Relaxed crystal structures

InAsTe3 (Cmc21), relaxed in r2SCAN+rVV10:
{"group": "Cmc2_1", "cell": {"a": 4.163, "b": 20.642, "c": 7.053}, "sites": [["As", "4a", 0, 0.1515, 0], ["In", "4a", 0, 0.3405, 0.0013], ["Te", "4a", 0, 0.0806, 0.677], ["Te", "4a", 0, 0.2504, 0.3433], ["Te", "4a", 0, 0.4205, 0.6536]]}
